Relaxed structures: Ibam SiS2(100) on P63/mmc MoTe2(0001)

2 cells of SiS2(100) on 9 of MoTe2(0001), with [011] along [11-20]; the film is strained by −3.0% and −3.7% in the plane and +2.3% along its normal. The learned potential PET-MAD placed the film on the substrate, for up to three pairs of terminations. DFT then relaxed up to 6 Å on each side of the interface, with the rest of the substrate held and the rest of the film rigid, and the same atoms of each slab alone.

The strained slab of Ibam SiS2(100) alone (56 S and 28 Si atoms), relaxed in r2SCAN+rVV10:
84
Lattice="10.6375 0 0 -5.3187 9.2123 0 0 0 33.6" pbc="T T F"
S 6.047 2.649 6.952
S -1.271 3.816 6.957
S -1.937 7.269 6.963
S 1.39 8.407 6.966
Si 6.379 0.927 8.138
Si 7.705 3.233 8.132
Si -1.609 5.54 8.14
Si -0.276 7.84 8.146
S 4.714 0.36 9.323
S 8.044 1.506 9.315
S 7.36 4.962 9.312
S 0.051 6.112 9.329
S 0.74 2.65 9.903
S 4.033 3.819 9.904
S 3.399 7.256 9.905
S -3.944 8.425 9.906
Si 1.057 0.932 11.102
Si 2.386 3.235 11.102
Si 3.716 5.538 11.102
Si 5.045 7.841 11.102
S 10.042 0.351 12.295
S 2.71 1.513 12.295
S 2.063 4.957 12.294
S 5.369 6.12 12.295
S 6.062 2.65 12.748
S -1.916 7.256 12.748
S -1.288 3.822 12.751
S 1.371 8.428 12.751
Si 6.375 0.934 13.947
Si 7.704 3.237 13.948
Si -1.603 5.54 13.947
Si -0.274 7.843 13.948
S 4.733 0.347 15.147
S 8.018 1.52 15.146
S 7.393 4.953 15.147
S 0.04 6.127 15.146
S 0.743 2.65 15.602
S 4.03 3.822 15.604
S 3.403 7.256 15.602
S -3.948 8.428 15.604
Si 1.056 0.934 16.801
Si 2.385 3.237 16.802
Si 3.716 5.54 16.801
Si 5.045 7.843 16.802
S 10.052 0.347 18.001
S 2.699 1.52 18
S 2.074 4.953 18.001
S 5.358 6.127 18
S 6.062 2.65 18.456
S -1.288 3.822 18.458
S -1.916 7.256 18.456
S 1.371 8.428 18.458
Si 6.375 0.934 19.655
Si 7.704 3.237 19.656
Si -1.603 5.54 19.655
Si -0.274 7.843 19.656
S 4.733 0.347 20.855
S 8.018 1.52 20.854
S 7.393 4.953 20.855
S 0.04 6.127 20.854
S 0.733 2.656 21.316
S 4.034 3.82 21.315
S 3.392 7.262 21.316
S -3.944 8.426 21.315
Si 1.053 0.935 22.505
Si 2.384 3.237 22.506
Si 3.713 5.541 22.505
Si 5.043 7.843 22.506
S 10.047 0.348 23.706
S 2.701 1.518 23.701
S 2.069 4.954 23.706
S 5.361 6.125 23.701
S 6.037 2.661 24.293
S -1.276 3.811 24.287
S -1.941 7.267 24.293
S 1.383 8.417 24.287
Si 6.371 0.932 25.467
Si 7.701 3.234 25.469
Si -1.607 5.538 25.467
Si -0.277 7.84 25.469
S 8.041 1.501 26.643
S 0.063 6.107 26.643
S 4.711 0.355 26.654
S 7.37 4.962 26.654
